Relaxed structures from a DFT study of these cases:
- an O vacancy near the interface of amorphous Al2O3 on amorphous InGa3Zn2O8
- an O vacancy with added N near the interface of amorphous Al2O3 on amorphous InGa3Zn2O8

They can include metastable forms and reference structures, such as a clean host or a free molecule. Learned potentials proposed many of the starting structures, and made any amorphous part.

A periodic cell (Al52Ga30In10NO157Zn20, charge +3, net moment 2 μB), relaxed in r2SCAN:
270
Lattice="11 0 0 0 11 0 0 0 25.3497" pbc="T T T"
O 0.576 7.721 0.144
Ga 8.447 3.871 0.172
O 7.538 9.265 0.236
In 2.574 3.835 0.481
O 10.333 9.467 0.531
Zn 7.099 0.21 0.697
Zn 3.55 0.547 0.671
O 5.73 7.075 0.743
Ga 3.832 7.153 0.912
Ga 5.691 5.116 1.067
O 8.981 5.482 1.078
O 5.822 3.178 1.213
O 3.818 5.317 1.267
O 0.103 0.77 1.477
In 10.969 6.042 1.491
O 9.048 2.845 1.563
O 2.95 9.917 1.55
Zn 1.069 9.993 1.616
O 2.929 2.145 1.666
Ga 8.538 8.906 1.718
Zn 10.95 2.709 1.794
O 0.949 4.282 2.234
O 5.874 0.322 2.264
O 8.525 10.681 2.291
O 9.683 7.631 2.434
Ga 5.938 2.094 2.646
O 3.889 7.752 2.66
O 6.13 5.645 2.877
Zn 8.175 6.22 2.865
O 7.271 8.262 3.076
Ga 10.021 0.302 3.19
Zn 8.753 3.554 3.306
Ga 3.578 9.713 3.281
O 0.92 6.662 3.438
Ga 5.626 7.499 3.416
Ga 2.842 1.964 3.483
O 0.212 9.819 3.469
O 7.3 2.348 3.851
O 4.604 2.6 3.882
In 6.953 10.342 3.853
O 2.781 0.246 4.013
Ga 1.324 4.668 4.03
Zn 4.866 4.658 3.972
Ga 10.703 8.021 3.955
O 10.002 1.926 4.151
Zn 2.756 7.017 4.22
O 8.74 5.13 4.344
O 5.155 9.474 4.252
O 1.729 2.852 4.598
O 3.085 5.156 4.598
O 2.724 8.795 4.923
O 8.763 10.732 4.927
Zn 1.456 10.343 5.041
Ga 8.298 1.545 5.238
O 5.014 7.146 5.152
Ga 5.43 2.393 5.59
O 5.943 4.182 5.641
O 10.117 7.965 5.643
O 0.524 4.714 5.73
O 6.53 0.903 5.827
Zn 10.716 2.891 5.86
Ga 4.351 8.768 5.968
In 7.837 4.947 6.278
O 8.738 2.814 6.507
Zn 4.831 5.796 6.452
In 2.409 3.863 6.582
Zn 10.779 6.3 6.644
O 3.998 2.413 6.733
In 9.183 9.589 6.721
O 0.517 10.288 6.657
O 4.441 10.402 6.894
O 7.12 9.162 7.097
O 0.933 2.463 7.445
O 1.403 7.035 7.42
Ga 6.222 10.736 7.374
O 9.258 5.649 7.523
O 6.35 6.006 7.635
Ga 0.874 8.715 7.736
Zn 1.469 0.562 7.791
O 3.645 5.072 7.756
O 4.182 8.042 7.793
O 8.915 0.252 8.112
O 10.146 8.771 8.443
O 6.154 1.233 8.523
Ga 4.444 1.965 8.459
In 8.087 2.211 8.538
Zn 2.906 6.685 8.718
In 6.221 7.845 8.711
Ga 3.824 9.82 8.653
O 1.989 9.609 8.844
O 3.179 0.756 8.901
Ga 5.52 4.845 8.996
O 7.182 4.016 9.104
Ga 0.405 2.769 9.243
Zn 8.828 5.132 9.317
O 5.564 9.816 9.424
O 9.681 3.236 9.554
O 0.288 0.911 9.739
O 4.556 3.316 9.685
O 1.665 4.002 9.793
Ga 9.628 10.969 9.824
O 4.904 6.338 9.948
Ga 9.518 7.937 9.937
O 7.785 7.378 9.976
Zn 1.949 0.114 10.396
O 10.059 6.263 10.433
Zn 6.325 0.283 10.51
O 8.214 1.038 10.563
O 2.122 6.992 10.58
Ga 3.12 3.402 10.827
O 9.847 9.507 10.991
In 0.797 5.46 11.158
O 3.075 9.84 11.255
O 2.492 1.817 11.54
In 9.167 2.618 11.68
Zn 7.908 6.347 11.741
Ga 4.51 6.408 11.758
Ga 2.242 8.346 11.86
O 5.374 1.054 12.012
O 0.031 3.57 11.97
O 3.569 4.739 12.032
O 8.255 4.492 12.162
O 6.141 6.929 12.427
Zn 3.736 0.201 12.495
O 10.344 1.133 12.848
Ga 1.128 1.611 12.826
O 3.544 7.524 12.937
Ga 9.912 9.142 12.851
O 8.566 7.866 12.976
O 0.701 8.384 12.989
O 0.686 5.688 13.284
Ga 6.226 1.894 13.377
O 2.041 0.109 13.484
Ga 6.807 8.278 13.542
O 8.07 2.158 13.633
O 6.014 3.703 13.674
Al 0.088 4.107 13.676
Al 7.852 4.124 13.843
Zn 4.141 4.191 13.757
O 6.617 10.071 13.77
O 1.309 2.909 14.093
Al 0.778 7.108 14.267
O 9.764 10.066 14.439
Ga 9.498 0.984 14.598
O 9.597 4.091 14.617
O 7.543 5.638 14.808
Al 3.806 7.547 14.754
O 4.266 5.759 15.012
O 5.561 1.395 15.088
O 5.818 7.663 15.099
O 3.443 9.331 15.094
Al 2.084 10.52 15.122
O 2.168 6.852 15.271
O 10.412 7.322 15.326
Al 6.534 10.886 15.3
O 3.344 3.489 15.501
Al 5.929 5.841 15.634
Al 8.854 6.526 15.7
O 8.126 0.419 15.912
O 10.601 1.96 15.948
Al 1.513 2.573 15.851
Al 2.639 5.195 15.898
Al 10.023 9.03 15.936
O 2.346 1.012 16.031
O 0.762 9.698 16.018
Al 4.869 2.751 16.119
O 8.336 8.239 16.078
O 0.925 4.34 16.182
Al 9.909 3.638 16.413
O 5.892 4.175 16.485
O 5.828 9.864 16.532
Al 6.663 8.256 16.727
Al 4.161 9.399 16.728
O 8.201 2.935 16.957
O 9.084 5.252 16.955
O 4.211 7.713 17.117
O 6.774 6.414 17.204
Al 7.418 4.485 17.355
Al 8.108 1.272 17.461
O 4.435 1.995 17.615
O 3.017 10.259 17.641
O 2.761 5.371 17.657
Al 1.265 9.672 17.736
O 1.673 2.593 17.838
Al 2.811 1.085 17.88
O 10.306 9.132 18.073
Al 1.269 4.415 18.178
Al 3.007 7.038 18.191
O 1.537 8.015 18.237
O 6.675 0.698 18.338
O 10.402 3.515 18.284
O 9.484 0.851 18.499
Al 0.048 1.851 18.532
O 7.013 8.602 18.454
O 1.017 0.249 18.568
O 0.204 5.777 18.564
Al 7.384 6.901 18.921
Al 10.896 7.472 18.93
Al 9.576 5.118 19.002
O 7.645 4.812 19.106
Al 5.256 1.627 19.151
O 9.123 6.929 19.186
Al 6.534 10.13 19.314
Al 9.589 10.262 19.309
O 3.539 1.031 19.646
O 4.913 9.4 19.688
O 3.484 6.906 19.89
O 6.046 2.969 20.128
O 1.911 4.423 20.147
O 6.059 6.485 20.067
O 8.09 10.132 20.23
O 0.58 1.923 20.279
Al 1.13 0.175 20.42
Al 6.266 4.751 20.478
O 2.319 9.819 20.526
O 5.813 0.505 20.621
O 0.504 7.371 20.633
Al 3.979 10.593 20.639
Al 5.072 7.892 20.657
O 10.637 10.227 20.705
O 9.827 4.852 20.849
Al 3.065 5.551 20.907
Al 1.442 3.08 21.216
Al 6.619 1.856 21.446
Al 1.963 8.248 21.363
O 4.494 4.675 21.483
Al 0.259 5.798 21.554
O 6.403 8.546 21.712
O 3.744 8.218 21.901
Al 7.746 9.564 21.859
O 8.333 2.203 21.987
O 7.306 4.799 21.992
Al 8.886 3.936 22.052
O 1.139 0.35 22.236
O 2.785 2.448 22.243
O 2.037 6.27 22.233
O 0.589 4.058 22.392
Al 10.873 10.07 22.516
O 4.024 10.966 22.486
Al 4.229 3.378 22.669
O 9.271 9.105 22.674
O 5.721 2.436 22.85
O 1.056 8.692 22.929
O 7.187 10.975 22.928
Al 2.572 0.819 23.028
O 10.636 6.424 23.196
Al 6.852 5.686 23.442
Al 8.472 1.163 23.491
Al 4.282 7.88 23.475
Al 5.446 10.759 23.534
O 5.438 6.616 23.565
Al 9.469 7.657 23.625
O 10.089 0.486 23.836
O 9.344 4.014 23.824
Al 1.387 7.006 23.877
Al 0.111 4.229 24.038
O 7.894 7.031 24.017
O 5.279 9.143 24.221
O 4.133 3.471 24.429
O 3.011 7.477 24.644
O 2.035 0.609 24.678
Al 5.8 2.6 24.759
O 6.755 4.518 24.816
Al 6.545 8.005 24.814
O 5.21 0.827 24.946
O 7.603 1.888 24.856
O 1.194 5.343 24.938
Al 0.349 1.062 25.02
O 0.527 2.835 25.068
N 10.441 8.383 25.171

A periodic cell (Al52Ga30In10NO157Zn20, charge +1), relaxed in r2SCAN:
270
Lattice="11 0 0 0 11 0 0 0 25.3497" pbc="T T T"
Ga 8.44 3.824 0.019
O 9.767 5.128 0.071
In 2.519 3.919 0.328
O 7.789 9.279 0.298
O 10.854 9.238 0.36
Zn 7.365 0.236 0.628
Zn 3.554 0.706 0.66
O 5.717 7.011 0.669
Ga 5.628 5.118 0.946
O 5.766 3.155 1.142
Ga 3.525 7.181 1.05
O 3.784 5.323 1.277
In 0.106 6.28 1.271
Ga 9.256 9.007 1.374
O 0.042 1.129 1.49
Zn 1.45 9.367 1.507
O 2.908 2.304 1.626
O 3.187 10.097 1.616
Zn 10.659 3.078 1.805
O 8.724 3.314 1.757
O 1.812 7.451 1.902
O 6.174 0.359 2.172
O 8.842 10.591 2.27
O 0.713 4.572 2.423
O 9.82 7.624 2.501
Ga 6.019 2.108 2.592
O 4.215 7.907 2.668
O 6.165 5.403 2.81
Ga 10.318 0.412 3.039
Zn 7.99 4.249 3.248
O 7.311 8.169 3.172
Ga 5.774 7.22 3.318
Ga 3.81 9.873 3.333
Ga 2.815 2.055 3.415
O 0.408 9.882 3.421
In 7.147 10.186 3.639
O 4.625 2.583 3.811
Zn 4.692 4.607 3.805
O 7.233 2.528 3.915
Zn 2.672 7.193 3.875
O 2.834 0.372 4.033
Ga 10.857 8.198 3.981
O 10.102 1.817 4.222
Ga 1.278 4.834 4.174
Zn 8.485 7.101 4.203
O 0.8 6.721 4.407
O 5.287 9.92 4.444
O 3.114 5.364 4.537
O 1.83 2.991 4.604
O 8.584 5.318 4.661
O 2.889 8.883 4.848
Zn 1.598 10.387 5.042
O 8.589 10.781 5.013
Ga 8.351 1.638 5.116
O 5.289 7.29 5.138
O 9.712 8.087 5.441
Ga 5.443 2.513 5.532
O 5.835 4.308 5.598
Zn 10.738 2.82 5.841
O 0.55 4.593 5.935
Ga 4.483 8.84 5.899
O 6.63 1.23 6.063
Zn 4.713 5.901 6.286
O 8.811 2.84 6.489
In 7.699 4.903 6.545
Zn 10.761 6.297 6.5
In 2.412 3.775 6.636
O 0.532 10.203 6.587
In 9.126 9.679 6.733
O 4.045 2.414 6.76
O 4.43 10.444 6.958
O 7.086 9.261 7.24
Ga 6.206 10.851 7.223
O 0.951 2.334 7.481
O 9.225 5.852 7.54
O 1.3 7.019 7.489
O 6.203 6.116 7.612
O 3.64 5.095 7.704
Zn 1.51 0.478 7.771
O 4.131 8.075 7.751
Ga 0.844 8.708 7.762
O 9.031 0.293 8.143
In 8.058 2.146 8.439
O 10.106 8.797 8.428
Ga 4.485 1.924 8.475
O 6.143 1.106 8.665
O 7.126 4.015 8.679
Zn 2.885 6.71 8.675
Ga 3.829 9.809 8.675
Ga 5.386 4.876 8.844
In 6.156 7.882 8.754
O 1.96 9.667 8.816
O 3.186 0.768 8.954
Ga 0.368 2.71 9.241
Zn 8.907 5.092 9.255
O 9.629 3.215 9.519
O 4.557 3.326 9.664
O 5.408 9.666 9.677
O 1.637 3.952 9.783
O 0.251 0.918 9.872
O 4.834 6.312 9.938
Ga 9.479 7.896 9.88
Ga 9.619 10.952 9.879
O 7.749 7.351 9.976
Zn 1.937 0.126 10.412
Zn 6.29 0.192 10.539
O 10.027 6.244 10.46
O 8.189 0.995 10.589
O 2.075 6.98 10.568
Ga 3.113 3.369 10.81
O 9.818 9.449 10.989
In 0.782 5.429 11.147
O 2.978 9.819 11.298
O 2.497 1.804 11.573
In 9.148 2.568 11.675
Zn 7.889 6.313 11.715
Ga 4.482 6.372 11.747
Ga 2.2 8.302 11.878
O 5.344 1.007 12.038
O 10.99 3.555 11.956
O 3.535 4.704 12.029
O 8.193 4.435 12.118
O 6.115 6.88 12.419
Zn 3.715 0.146 12.519
Ga 1.12 1.565 12.839
Ga 9.879 9.078 12.845
O 10.332 1.105 12.852
O 3.517 7.482 12.94
O 8.535 7.809 12.982
O 0.665 8.335 13.006
O 0.668 5.652 13.277
Ga 6.201 1.849 13.39
O 2.023 0.079 13.521
Ga 6.777 8.226 13.543
O 8.046 2.117 13.63
O 5.985 3.66 13.664
Al 0.072 4.069 13.669
Zn 4.109 4.146 13.757
Al 7.822 4.087 13.82
O 6.601 10.022 13.777
O 1.304 2.883 14.08
Al 0.75 7.059 14.28
O 9.738 10.019 14.423
Ga 9.479 0.94 14.596
O 9.57 4.054 14.591
O 7.516 5.6 14.787
Al 3.783 7.505 14.764
O 4.242 5.714 15.013
O 5.549 1.347 15.103
O 5.792 7.616 15.095
O 3.419 9.286 15.105
Al 2.067 10.485 15.16
O 2.146 6.807 15.273
O 10.382 7.28 15.332
Al 6.522 10.835 15.312
O 3.332 3.445 15.508
Al 5.908 5.795 15.631
Al 8.818 6.485 15.705
O 8.118 0.363 15.918
O 10.584 1.925 15.902
Al 1.497 2.542 15.85
Al 2.62 5.154 15.914
Al 9.995 8.996 15.934
O 2.327 0.987 16.047
O 0.721 9.678 16.034
Al 4.846 2.696 16.137
O 8.311 8.205 16.073
O 0.919 4.301 16.162
Al 9.879 3.577 16.398
O 5.871 4.125 16.474
O 5.803 9.807 16.527
Al 6.643 8.209 16.743
Al 4.139 9.348 16.748
O 8.175 2.869 16.946
O 9.047 5.186 16.93
O 4.187 7.657 17.114
O 6.758 6.368 17.189
Al 7.391 4.417 17.355
Al 8.091 1.21 17.482
O 4.42 1.939 17.632
O 2.978 10.219 17.622
O 2.752 5.332 17.673
Al 1.227 9.639 17.762
Al 2.785 1.044 17.91
O 1.658 2.567 17.851
O 10.294 9.109 18.107
Al 1.254 4.383 18.199
Al 2.987 7.007 18.215
O 1.514 7.972 18.203
O 6.664 0.616 18.341
O 10.384 3.469 18.251
O 9.486 0.823 18.504
O 0.175 5.749 18.48
O 7.005 8.544 18.461
O 1.006 0.228 18.591
Al 0.041 1.828 18.587
Al 7.352 6.84 18.938
Al 10.873 7.428 18.921
Al 9.564 5.075 18.955
O 7.612 4.752 19.092
O 9.096 6.868 19.149
Al 5.241 1.547 19.172
Al 6.526 10.049 19.37
Al 9.593 10.249 19.353
O 3.513 0.952 19.654
O 4.886 9.311 19.663
O 3.418 6.911 19.927
O 6.009 6.415 20.048
O 6.04 2.859 20.144
O 1.825 4.433 20.178
O 0.582 1.908 20.316
O 8.099 10.107 20.251
Al 1.145 0.144 20.457
Al 6.21 4.662 20.476
O 2.3 9.756 20.497
O 5.762 0.392 20.594
O 0.485 7.318 20.595
O 9.866 4.746 20.743
Al 5.095 7.85 20.709
Al 3.965 10.496 20.657
O 10.627 10.239 20.753
Al 3.033 5.532 20.928
Al 1.387 3.086 21.3
Al 1.995 8.165 21.342
O 4.456 4.582 21.363
Al 6.624 1.67 21.483
Al 0.265 5.733 21.526
O 6.489 8.518 21.64
O 8.336 2.126 21.737
Al 8.842 3.859 21.869
O 3.798 8.271 21.936
Al 7.79 9.584 21.923
O 7.312 4.798 21.951
O 2.795 2.437 22.224
O 2.036 6.335 22.209
O 1.18 0.316 22.256
O 0.598 4.094 22.473
O 4.041 10.941 22.51
Al 4.251 3.359 22.628
Al 10.886 10.064 22.58
O 7.165 0.072 22.848
O 5.755 2.438 22.833
O 9.293 9.102 22.792
O 1.066 8.687 22.856
Al 2.602 0.827 23.038
O 10.467 6.255 23.064
O 5.234 6.381 23.335
Al 8.712 1.557 23.443
Al 6.792 5.729 23.38
Al 4.331 7.826 23.52
Al 5.485 10.73 23.544
O 9.293 3.457 23.584
Al 9.5 7.581 23.717
O 10.161 0.614 23.89
Al 1.341 7.169 23.904
O 7.813 7.066 24.017
Al 10.906 4.492 24.104
O 5.453 9.075 24.198
O 4.148 3.482 24.384
O 2.067 0.744 24.692
Al 5.784 2.566 24.729
O 2.983 7.67 24.665
O 6.787 4.545 24.764
O 1.315 5.524 24.824
O 5.221 0.82 24.921
O 7.656 1.905 24.874
Al 6.68 8.074 25.018
Al 0.412 1.249 25.086
O 0.55 3.038 25.105
N 10.769 7.84 25.094

A periodic cell (Al52Ga30In10NO157Zn20, charge +1), relaxed in r2SCAN:
270
Lattice="11 0 0 0 11 0 0 0 25.3497" pbc="T T T"
Ga 8.447 4.046 0.186
O 10.867 9.247 0.322
O 7.776 9.326 0.251
In 2.533 3.927 0.419
O 5.627 7.027 0.567
Zn 7.35 0.301 0.721
Zn 3.521 0.683 0.663
Ga 5.614 5.147 0.991
Ga 3.542 7.209 1.035
O 9.028 5.59 1.089
O 5.782 3.158 1.18
O 3.769 5.34 1.301
Ga 9.259 9.11 1.303
In 0.08 6.33 1.359
O 0.15 0.966 1.484
O 8.975 2.934 1.549
Zn 1.387 9.396 1.605
O 3.148 10.095 1.637
O 2.878 2.275 1.653
Zn 10.906 2.932 1.718
O 1.817 7.476 1.83
O 6.105 0.326 2.216
O 8.798 10.66 2.23
O 0.821 4.506 2.306
O 9.795 7.777 2.464
Ga 5.99 2.093 2.624
O 4.18 7.921 2.683
O 6.106 5.525 2.811
Zn 8.296 6.375 2.802
Ga 10.283 0.415 3.061
O 7.289 8.085 3.069
Zn 8.673 3.687 3.27
Ga 3.806 9.854 3.34
Ga 5.712 7.292 3.443
Ga 2.815 2.029 3.453
O 0.308 9.859 3.488
In 7.152 10.084 3.614
O 4.614 2.601 3.834
Zn 4.702 4.648 3.821
Zn 2.577 7.201 3.827
O 7.29 2.441 3.864
O 2.847 0.347 4.071
Ga 1.256 4.818 4.12
O 0.69 6.667 4.129
Ga 10.627 8.156 4.079
O 10.017 1.885 4.191
O 8.697 5.23 4.328
O 5.295 9.816 4.443
O 3.071 5.367 4.521
O 1.783 2.981 4.589
O 2.854 8.847 4.859
Zn 1.559 10.335 5.028
O 8.606 10.724 4.981
Ga 8.274 1.552 5.178
O 5.254 7.264 5.228
Ga 5.396 2.508 5.561
O 5.843 4.295 5.576
O 9.95 8.086 5.741
Zn 10.659 2.875 5.883
O 0.506 4.64 5.881
Ga 4.43 8.818 5.93
O 6.553 1.167 6.017
In 7.742 5.012 6.226
Zn 4.705 5.871 6.362
O 8.716 2.859 6.462
Zn 10.725 6.329 6.525
In 2.366 3.829 6.611
O 0.574 10.299 6.637
O 3.994 2.436 6.761
In 9.071 9.664 6.762
O 4.384 10.427 6.966
O 7.047 9.249 7.248
Ga 6.159 10.837 7.261
O 0.915 2.397 7.461
O 9.165 5.748 7.457
O 1.239 7.056 7.531
O 6.248 6.031 7.622
Zn 1.559 0.549 7.731
O 3.586 5.102 7.723
O 4.128 8.045 7.771
Ga 0.794 8.764 7.755
O 8.953 0.346 8.078
Ga 4.431 1.937 8.479
In 8.022 2.208 8.474
O 10.087 8.958 8.548
O 6.102 1.143 8.642
Zn 2.829 6.714 8.682
In 6.144 7.848 8.741
Ga 3.803 9.778 8.694
O 3.138 0.766 8.938
Ga 5.435 4.856 8.919
O 1.96 9.598 8.874
O 7.113 4.006 9.008
Ga 0.349 2.716 9.235
Zn 8.784 5.126 9.218
O 9.627 3.233 9.519
O 5.415 9.681 9.645
O 4.504 3.329 9.663
O 0.227 0.908 9.828
O 1.611 3.96 9.788
Ga 9.61 10.914 9.789
O 4.846 6.316 9.946
Ga 9.47 7.933 9.944
O 7.744 7.353 9.973
Zn 1.882 0.077 10.388
O 10.017 6.244 10.382
Zn 6.294 0.202 10.524
O 8.19 0.979 10.554
O 2.078 6.957 10.594
Ga 3.077 3.38 10.818
O 9.783 9.48 11.038
In 0.737 5.428 11.132
O 2.974 9.825 11.304
O 2.474 1.799 11.557
In 9.133 2.562 11.649
Zn 7.869 6.299 11.715
Ga 4.47 6.375 11.747
Ga 2.193 8.305 11.876
O 5.344 1.02 12.025
O 10.987 3.535 11.957
O 3.535 4.704 12.036
O 8.226 4.446 12.149
O 6.107 6.877 12.426
Zn 3.694 0.187 12.486
Ga 1.103 1.582 12.829
O 10.319 1.114 12.868
O 3.516 7.489 12.938
Ga 9.868 9.097 12.872
O 8.538 7.802 12.991
O 0.661 8.344 13.012
O 0.629 5.657 13.268
Ga 6.198 1.859 13.379
O 2.014 0.097 13.511
Ga 6.779 8.227 13.539
O 8.04 2.121 13.626
O 5.988 3.669 13.674
Al 0.053 4.067 13.661
Al 7.831 4.083 13.833
Zn 4.114 4.154 13.756
O 6.613 10.024 13.77
O 1.291 2.891 14.089
Al 0.743 7.061 14.274
O 9.74 10.027 14.454
Ga 9.48 0.95 14.603
O 9.572 4.041 14.613
O 7.523 5.6 14.797
Al 3.782 7.506 14.751
O 4.245 5.721 15.017
O 5.546 1.354 15.095
O 5.793 7.623 15.095
O 3.419 9.288 15.098
Al 2.07 10.491 15.138
O 2.144 6.803 15.26
O 10.39 7.283 15.347
Al 6.524 10.845 15.298
O 3.332 3.45 15.509
Al 5.912 5.803 15.63
Al 8.822 6.492 15.707
O 8.11 0.384 15.914
O 10.591 1.924 15.941
Al 1.502 2.542 15.853
Al 2.622 5.158 15.91
O 2.341 0.984 16.042
Al 10.005 8.997 15.956
O 0.742 9.675 16.024
Al 4.855 2.708 16.13
O 8.314 8.209 16.076
O 0.92 4.304 16.186
Al 9.89 3.591 16.416
O 5.877 4.136 16.48
O 5.81 9.82 16.519
Al 6.647 8.221 16.737
Al 4.148 9.356 16.731
O 9.057 5.2 16.939
O 8.179 2.884 16.965
O 4.196 7.672 17.125
O 6.761 6.38 17.189
Al 7.399 4.437 17.357
Al 8.092 1.221 17.476
O 4.436 1.952 17.63
O 3.004 10.221 17.633
O 2.754 5.343 17.667
Al 1.253 9.639 17.742
O 1.667 2.559 17.844
Al 2.807 1.047 17.898
O 10.287 9.105 18.071
Al 1.258 4.381 18.195
Al 2.989 7.013 18.207
O 1.511 7.972 18.195
O 6.67 0.622 18.345
O 10.387 3.47 18.275
O 9.481 0.814 18.501
Al 0.043 1.815 18.548
O 0.174 5.74 18.526
O 7.008 8.562 18.458
O 1.01 0.214 18.571
Al 7.354 6.854 18.93
Al 10.873 7.432 18.912
Al 9.555 5.077 18.999
O 7.622 4.784 19.095
Al 5.264 1.561 19.169
O 9.099 6.887 19.162
Al 9.592 10.233 19.329
Al 6.54 10.069 19.372
O 3.546 0.965 19.652
O 4.915 9.34 19.705
O 3.401 6.924 19.928
O 5.993 6.426 20.024
O 6.087 2.9 20.113
O 1.868 4.396 20.123
O 0.586 1.881 20.281
O 8.11 10.097 20.256
Al 1.138 0.128 20.434
Al 6.222 4.697 20.48
O 2.314 9.763 20.491
O 5.822 0.451 20.631
O 0.486 7.34 20.59
Al 5.093 7.848 20.718
O 10.633 10.208 20.724
Al 3.971 10.516 20.664
O 9.818 4.791 20.814
Al 3.039 5.515 20.9
Al 1.435 3.048 21.219
O 4.453 4.556 21.341
Al 2.019 8.159 21.326
Al 6.63 1.804 21.463
Al 0.256 5.767 21.51
O 6.5 8.462 21.646
O 3.792 8.259 21.938
Al 7.8 9.509 21.9
O 8.339 2.196 21.988
O 7.286 4.801 21.977
Al 8.857 3.944 22.057
O 1.163 0.316 22.239
O 2.798 2.43 22.218
O 2.022 6.279 22.188
O 0.595 4.036 22.375
Al 10.901 10.027 22.544
O 4.041 10.937 22.496
Al 4.233 3.378 22.653
O 5.728 2.443 22.839
O 1.087 8.68 22.837
O 9.31 9.066 22.757
O 7.205 10.958 22.913
Al 2.596 0.815 23.023
O 10.549 6.296 23.102
O 5.203 6.34 23.257
Al 6.763 5.721 23.411
Al 8.496 1.166 23.488
Al 4.313 7.779 23.52
Al 5.459 10.72 23.562
Al 9.493 7.58 23.723
O 9.319 4.017 23.828
O 10.11 0.528 23.886
Al 1.282 7.168 23.903
Al 0.078 4.368 23.988
O 7.803 7.064 24.016
O 5.418 9.059 24.179
O 4.121 3.488 24.409
O 2.949 7.583 24.628
O 2.054 0.696 24.667
O 7.593 1.844 24.842
Al 5.792 2.572 24.754
O 6.748 4.54 24.801
O 5.165 0.829 24.912
O 1.179 5.464 24.888
O 0.543 2.955 25.046
Al 6.669 8.1 25.015
Al 0.388 1.139 25.056
N 10.772 7.842 25.085
